Relaxed structures from a DFT study of the reaction O-H* + (O)2AlEt* → (O)3Al* + C2H6 (later ligand exchange; following O-H* + AlEt3 → O-AlEt2* + C2H6 and then O-H* + O-AlEt2* → (O)2AlEt* + C2H6; the grafted Al is bonded to two O of the surface) on amorphous SiO2 with 4.1 OH per nm²

They can include metastable forms and reference structures, such as a clean host or a free molecule. Learned potentials proposed many of the starting structures, and made any amorphous part.

A slab (AlC2H15O60Si29), relaxed in r2SCAN+rVV10 with the first 34 atoms held:
107
Lattice="12.0481 0 0 -0.1842 12.0409 0 0 0 27.5" pbc="T T F"
H 6.495 8.504 6
H 1.397 2.37 6.221
H 5.891 4.253 6.189
H 11.44 11.547 6.236
O 0.269 11.59 6.618
O 0.771 2.226 6.933
O 8.161 3.645 7.092
H 10.634 4.226 7.212
Si 6.606 3.958 7.436
Si 6.571 8.685 7.449
Si 0.771 0.764 7.654
O 7.192 10.182 7.744
H 2.94 4.14 7.884
Si 9.444 3.98 8.027
O 5.941 2.668 8.148
O 7.549 7.546 8.092
O 5.076 8.57 8.086
O 2.237 0.405 8.21
O 6.488 5.182 8.481
O 9.145 0.083 8.704
O 11.695 0.874 8.784
O 9.067 5.368 8.81
O 3.884 10.753 8.875
O 9.703 2.679 8.951
Si 7.654 6.183 8.968
Si 7.948 10.878 9
Si 3.326 0.06 9.346
Si 10.2 1.178 9.301
Si 4.285 9.267 9.312
O 8.806 9.659 9.647
O 2.968 8.441 9.835
O 6.863 11.426 10.101
O 5.329 9.28 10.562
O 2.308 11.819 10.685
Si 3.01 4.292 9.33
O 2.999 5.888 9.456
O 4.471 1.166 9.661
Si 5.364 2.518 9.672
O 4.385 3.752 9.986
O 1.81 3.576 10.157
O 7.321 6.414 10.537
Si 2.847 7.017 10.571
O 6.518 2.626 10.829
O 10.337 1.087 10.903
Si 9.21 9.474 11.211
O 1.409 6.78 11.285
O 10.701 9.979 11.501
O 11.731 3.259 11.552
O 4.14 7.019 11.566
Si 1.3 3.299 11.673
O 9.002 7.962 11.701
Si 7.108 11.481 11.702
O 9.038 3.175 11.771
Si 10.448 2.355 11.915
Si 4.956 8.396 11.904
Si 7.606 2.438 12.022
Si 7.655 7.093 11.96
Si 2.015 0.269 12.148
O 7.936 0.86 12.072
O 8.201 10.374 12.099
O 1.949 1.903 12.227
O 0.343 11.763 12.385
O 6.406 8.009 12.48
O 1.698 4.56 12.642
O 5.856 11.278 12.704
Si 1.18 6.11 12.753
O 3.953 9.239 12.842
Si 11.442 10.544 12.821
O 7.936 6.088 13.186
O 2.775 11.609 13.272
O 10.702 1.813 13.405
O 11.721 6.14 13.353
O 0.24 9.288 13.378
O 7.167 2.772 13.555
O 1.984 7.157 13.716
O 10.374 11.194 13.882
Si 3.368 10.255 13.959
Si 1.182 8.422 14.385
Si 5.953 11.258 14.351
Si 10.338 0.663 14.478
H 8.058 10.492 14.527
Si 8.248 6.581 14.726
O 9.731 7.246 14.718
O 6.23 0.72 14.892
O 8.786 0.924 14.86
Si 7.419 1.808 14.88
Si 11.194 6.581 14.855
O 2.291 9.477 14.894
O 7.17 10.297 14.85
O 4.589 10.645 14.929
H 4.149 4.672 14.957
H 4.793 6.311 15.071
H 7.11 8.534 15.097
O 7.146 7.587 15.316
O 0.178 7.712 15.442
C 4.338 5.501 15.644
O 8.251 5.274 15.667
O 11.311 0.753 15.762
O 11.15 5.294 15.833
H 10.247 4.993 16.012
H 3.364 5.857 15.99
H 11.399 1.594 16.214
O 7.317 2.721 16.178
Al 6.93 4.374 16.266
C 5.228 5.086 16.836
H 4.713 4.335 17.443
H 5.39 5.953 17.483

A slab (AlC2H15O60Si29), relaxed in r2SCAN+rVV10 with the first 34 atoms held:
107
Lattice="12.0481 0 0 -0.1842 12.0409 0 0 0 27.5" pbc="T T F"
H 6.495 8.504 6
H 1.397 2.37 6.221
H 5.891 4.253 6.189
H 11.44 11.547 6.236
O 0.269 11.59 6.618
O 0.771 2.226 6.933
O 8.161 3.645 7.092
H 10.634 4.226 7.212
Si 6.606 3.958 7.436
Si 6.571 8.685 7.449
Si 0.771 0.764 7.654
O 7.192 10.182 7.744
H 2.94 4.14 7.884
Si 9.444 3.98 8.027
O 5.941 2.668 8.148
O 7.549 7.546 8.092
O 5.076 8.57 8.086
O 2.237 0.405 8.21
O 6.488 5.182 8.481
O 9.145 0.083 8.704
O 11.695 0.874 8.784
O 9.067 5.368 8.81
O 3.884 10.753 8.875
O 9.703 2.679 8.951
Si 7.654 6.183 8.968
Si 7.948 10.878 9
Si 3.326 0.06 9.346
Si 10.2 1.178 9.301
Si 4.285 9.267 9.312
O 8.806 9.659 9.647
O 2.968 8.441 9.835
O 6.863 11.426 10.101
O 5.329 9.28 10.562
O 2.308 11.819 10.685
Si 3.019 4.292 9.333
O 3.028 5.887 9.486
O 4.475 1.163 9.665
Si 5.367 2.517 9.664
O 4.389 3.747 9.989
O 1.822 3.562 10.149
O 7.315 6.376 10.546
Si 2.843 7.026 10.585
O 6.555 2.664 10.77
O 10.401 1.094 10.894
Si 9.183 9.469 11.219
O 1.398 6.781 11.276
O 10.692 9.909 11.51
O 11.751 3.281 11.558
O 4.105 7.072 11.617
Si 1.315 3.29 11.667
O 8.979 7.948 11.693
Si 7.131 11.536 11.714
O 9.103 3.206 11.758
O 8.057 0.898 11.887
Si 10.49 2.35 11.914
Si 7.664 2.454 11.931
Si 4.957 8.43 11.927
Si 7.637 7.085 11.95
Si 1.988 0.252 12.137
O 8.166 10.367 12.107
O 1.927 1.883 12.228
O 0.33 11.701 12.315
O 6.407 8.011 12.463
O 1.72 4.551 12.63
Si 1.168 6.086 12.732
Si 11.485 10.463 12.801
O 5.933 11.551 12.819
O 4.076 9.321 12.934
O 7.9 6.14 13.247
O 11.687 6.112 13.278
O 2.703 11.587 13.284
O 10.763 1.774 13.397
O 7.178 2.735 13.443
O 0.285 9.219 13.383
O 1.991 7.09 13.722
O 10.477 11.115 13.895
Si 3.37 10.299 14.016
Si 10.363 0.583 14.419
Si 1.19 8.338 14.414
Si 5.927 11.545 14.481
O 8.756 0.703 14.576
Si 8.195 6.841 14.693
O 9.715 7.359 14.684
Si 7.665 1.918 14.786
Si 11.095 6.478 14.774
O 2.323 9.407 14.908
H 7.956 10.826 14.933
O 7.057 10.483 15.009
O 4.519 10.925 14.967
O 6.353 0.982 15.128
H 7.062 8.824 15.067
O 7.106 7.857 15.238
O 0.15 7.549 15.411
O 10.688 5.122 15.527
O 11.17 0.713 15.808
O 8.339 2.955 15.788
O 8.065 5.622 15.859
H 7.166 5.5 16.187
Al 9.335 4.312 16.331
H 10.956 1.388 16.456
H 11.425 2.768 17.978
H 9.883 1.897 18.164
C 9.68 4.073 18.23
C 10.456 2.771 18.493
H 10.246 4.921 18.628
H 8.743 4.042 18.799
H 10.677 2.611 19.552

A slab (AlH9O60Si29), relaxed in r2SCAN+rVV10 with the first 34 atoms held:
99
Lattice="12.0481 0 0 -0.1842 12.0409 0 0 0 27.5" pbc="T T F"
H 6.495 8.504 6
H 1.397 2.37 6.221
H 5.891 4.253 6.189
H 11.44 11.547 6.236
O 0.269 11.59 6.618
O 0.771 2.226 6.933
O 8.161 3.645 7.092
H 10.634 4.226 7.212
Si 6.606 3.958 7.436
Si 6.571 8.685 7.449
Si 0.771 0.764 7.654
O 7.192 10.182 7.744
H 2.94 4.14 7.884
Si 9.444 3.98 8.027
O 5.941 2.668 8.148
O 7.549 7.546 8.092
O 5.076 8.57 8.086
O 2.237 0.405 8.21
O 6.488 5.182 8.481
O 9.145 0.083 8.704
O 11.695 0.874 8.784
O 9.067 5.368 8.81
O 3.884 10.753 8.875
O 9.703 2.679 8.951
Si 7.654 6.183 8.968
Si 7.948 10.878 9
Si 3.326 0.06 9.346
Si 10.2 1.178 9.301
Si 4.285 9.267 9.312
O 8.806 9.659 9.647
O 2.968 8.441 9.835
O 6.863 11.426 10.101
O 5.329 9.28 10.562
O 2.308 11.819 10.685
Si 2.97 4.287 9.338
O 2.928 5.882 9.475
O 4.475 1.168 9.668
Si 5.355 2.532 9.683
O 4.358 3.756 9.98
O 1.774 3.56 10.17
O 7.295 6.511 10.494
Si 2.846 7.021 10.591
O 10.285 1.064 10.904
O 6.469 2.667 10.904
Si 9.272 9.512 11.186
O 1.439 6.801 11.37
O 10.78 10 11.393
O 4.178 6.993 11.532
O 11.715 3.185 11.629
Si 1.287 3.274 11.697
O 9.042 8.017 11.702
Si 7.097 11.425 11.709
O 9.003 3.11 11.839
Si 7.692 7.147 11.914
Si 4.972 8.377 11.901
Si 10.419 2.287 11.972
Si 7.56 2.421 12.091
O 8.307 10.442 12.087
Si 2.064 0.271 12.16
O 7.779 0.84 12.151
O 1.992 1.901 12.242
O 0.393 11.765 12.396
O 6.425 7.995 12.502
O 1.685 4.537 12.659
Si 11.548 10.478 12.731
O 5.893 11.053 12.718
Si 1.188 6.085 12.815
O 3.897 9.181 12.804
O 8.096 5.998 12.927
O 0.385 9.199 13.148
O 2.846 11.609 13.263
O 10.655 1.645 13.419
O 11.724 6.115 13.42
O 7.211 2.672 13.73
O 1.982 7.087 13.837
Si 3.364 10.214 13.935
O 10.508 11.002 13.874
Si 1.182 8.431 14.339
Si 8.618 5.829 14.448
Si 5.994 10.974 14.367
Si 10.384 0.45 14.467
H 8.037 10.062 14.481
O 9.282 4.348 14.6
O 8.799 0.549 14.801
O 6.227 0.46 14.901
Si 7.47 1.437 14.947
Si 11.269 6.571 14.943
O 9.697 6.965 14.868
O 2.241 9.512 14.87
O 7.167 10.014 14.889
O 4.591 10.459 14.934
Al 7.739 3.882 15.277
O 7.287 5.553 15.366
O 0.064 7.908 15.383
O 11.314 0.617 15.771
O 11.612 5.409 16.02
H 11.367 1.483 16.181
O 7.503 2.452 16.179
H 0.107 5.691 16.759

A slab (AlH9O60Si29), relaxed in r2SCAN+rVV10 with the first 34 atoms held:
99
Lattice="12.0481 0 0 -0.1842 12.0409 0 0 0 27.5" pbc="T T F"
H 6.495 8.504 6
H 1.397 2.37 6.221
H 5.891 4.253 6.189
H 11.44 11.547 6.236
O 0.269 11.59 6.618
O 0.771 2.226 6.933
O 8.161 3.645 7.092
H 10.634 4.226 7.212
Si 6.606 3.958 7.436
Si 6.571 8.685 7.449
Si 0.771 0.764 7.654
O 7.192 10.182 7.744
H 2.94 4.14 7.884
Si 9.444 3.98 8.027
O 5.941 2.668 8.148
O 7.549 7.546 8.092
O 5.076 8.57 8.086
O 2.237 0.405 8.21
O 6.488 5.182 8.481
O 9.145 0.083 8.704
O 11.695 0.874 8.784
O 9.067 5.368 8.81
O 3.884 10.753 8.875
O 9.703 2.679 8.951
Si 7.654 6.183 8.968
Si 7.948 10.878 9
Si 3.326 0.06 9.346
Si 10.2 1.178 9.301
Si 4.285 9.267 9.312
O 8.806 9.659 9.647
O 2.968 8.441 9.835
O 6.863 11.426 10.101
O 5.329 9.28 10.562
O 2.308 11.819 10.685
Si 2.992 4.292 9.335
O 2.962 5.887 9.477
O 4.471 1.166 9.661
Si 5.36 2.521 9.675
O 4.371 3.751 9.983
O 1.788 3.579 10.162
O 7.309 6.472 10.515
Si 2.845 7.024 10.589
O 6.501 2.63 10.85
O 10.33 1.094 10.903
Si 9.235 9.49 11.2
O 1.423 6.802 11.345
O 10.725 10.013 11.446
O 11.721 3.257 11.597
O 4.155 7.015 11.561
Si 1.293 3.302 11.685
O 9.032 7.982 11.708
Si 7.106 11.457 11.706
O 9.016 3.153 11.816
Si 10.435 2.342 11.943
Si 7.675 7.124 11.938
Si 4.967 8.393 11.908
Si 7.583 2.415 12.047
Si 2.04 0.284 12.15
O 7.916 0.841 12.07
O 8.228 10.376 12.098
O 1.967 1.915 12.227
O 0.368 11.781 12.392
O 6.416 7.994 12.504
O 1.711 4.559 12.654
O 5.88 11.209 12.727
Si 1.203 6.105 12.804
O 3.934 9.231 12.821
Si 11.479 10.541 12.775
O 8.015 6.013 13.034
O 0.299 9.263 13.247
O 2.821 11.637 13.262
O 10.703 1.746 13.406
O 11.754 6.106 13.447
O 7.119 2.679 13.598
O 1.987 7.148 13.792
Si 3.381 10.265 13.94
O 10.42 11.128 13.874
Si 1.188 8.472 14.35
H 8.015 10.166 14.389
Si 5.99 11.124 14.378
Si 10.341 0.59 14.469
Si 8.603 5.902 14.528
O 8.78 0.817 14.831
O 9.217 4.401 14.791
O 9.743 7.009 14.84
O 6.22 0.588 14.948
Si 7.399 1.659 14.885
O 2.268 9.537 14.87
O 7.183 10.166 14.871
O 4.595 10.566 14.938
Si 11.302 6.584 14.959
O 0.131 7.885 15.428
O 7.389 5.792 15.645
O 11.292 0.712 15.77
Al 7.852 4.147 15.82
H 11.43 1.589 16.133
O 11.566 5.426 16.071
O 7.338 2.602 16.199
H 0.175 5.665 16.727

A slab (AlH9O60Si29), relaxed in r2SCAN+rVV10 with the first 34 atoms held:
99
Lattice="12.0481 0 0 -0.1842 12.0409 0 0 0 27.5" pbc="T T F"
H 6.495 8.504 6
H 1.397 2.37 6.221
H 5.891 4.253 6.189
H 11.44 11.547 6.236
O 0.269 11.59 6.618
O 0.771 2.226 6.933
O 8.161 3.645 7.092
H 10.634 4.226 7.212
Si 6.606 3.958 7.436
Si 6.571 8.685 7.449
Si 0.771 0.764 7.654
O 7.192 10.182 7.744
H 2.94 4.14 7.884
Si 9.444 3.98 8.027
O 5.941 2.668 8.148
O 7.549 7.546 8.092
O 5.076 8.57 8.086
O 2.237 0.405 8.21
O 6.488 5.182 8.481
O 9.145 0.083 8.704
O 11.695 0.874 8.784
O 9.067 5.368 8.81
O 3.884 10.753 8.875
O 9.703 2.679 8.951
Si 7.654 6.183 8.968
Si 7.948 10.878 9
Si 3.326 0.06 9.346
Si 10.2 1.178 9.301
Si 4.285 9.267 9.312
O 8.806 9.659 9.647
O 2.968 8.441 9.835
O 6.863 11.426 10.101
O 5.329 9.28 10.562
O 2.308 11.819 10.685
Si 2.993 4.293 9.334
O 2.981 5.889 9.464
O 4.474 1.164 9.662
Si 5.36 2.521 9.675
O 4.369 3.747 9.985
O 1.785 3.591 10.163
O 7.305 6.471 10.513
Si 2.852 7.02 10.579
O 10.319 1.088 10.905
O 6.501 2.633 10.85
Si 9.23 9.488 11.201
O 1.424 6.8 11.317
O 10.718 10.016 11.449
O 11.715 3.244 11.588
O 4.159 7.011 11.556
Si 1.286 3.305 11.684
O 9.026 7.982 11.711
Si 7.098 11.457 11.706
O 9.014 3.15 11.821
Si 10.431 2.335 11.946
Si 7.673 7.116 11.937
Si 4.966 8.39 11.908
Si 2.033 0.287 12.147
O 7.899 0.842 12.083
Si 7.578 2.418 12.051
O 8.222 10.376 12.1
O 1.968 1.919 12.222
O 0.355 11.795 12.383
O 6.415 7.988 12.507
O 1.677 4.568 12.654
O 5.867 11.198 12.717
Si 1.178 6.12 12.777
O 3.929 9.224 12.823
Si 11.473 10.551 12.774
O 8.019 5.992 13.021
O 0.296 9.283 13.256
O 2.802 11.626 13.262
O 10.695 1.755 13.418
O 11.711 6.177 13.366
O 7.119 2.696 13.604
O 1.97 7.151 13.77
Si 3.367 10.254 13.941
O 10.413 11.138 13.876
H 7.964 10.113 14.305
Si 1.174 8.462 14.351
Si 5.973 11.122 14.369
Si 10.323 0.603 14.476
Si 8.575 5.923 14.532
O 8.76 0.819 14.833
O 9.709 7.037 14.822
O 6.199 0.59 14.929
Si 7.379 1.659 14.886
O 9.197 4.424 14.856
Si 11.276 6.594 14.91
O 2.258 9.525 14.875
O 7.18 10.179 14.859
O 4.581 10.566 14.936
O 0.106 7.873 15.414
O 7.322 5.807 15.6
H 11.048 4.602 15.748
O 11.257 0.857 15.771
Al 7.765 4.16 15.801
O 11.57 5.392 15.944
O 7.292 2.605 16.196
H 11.394 0.146 16.398
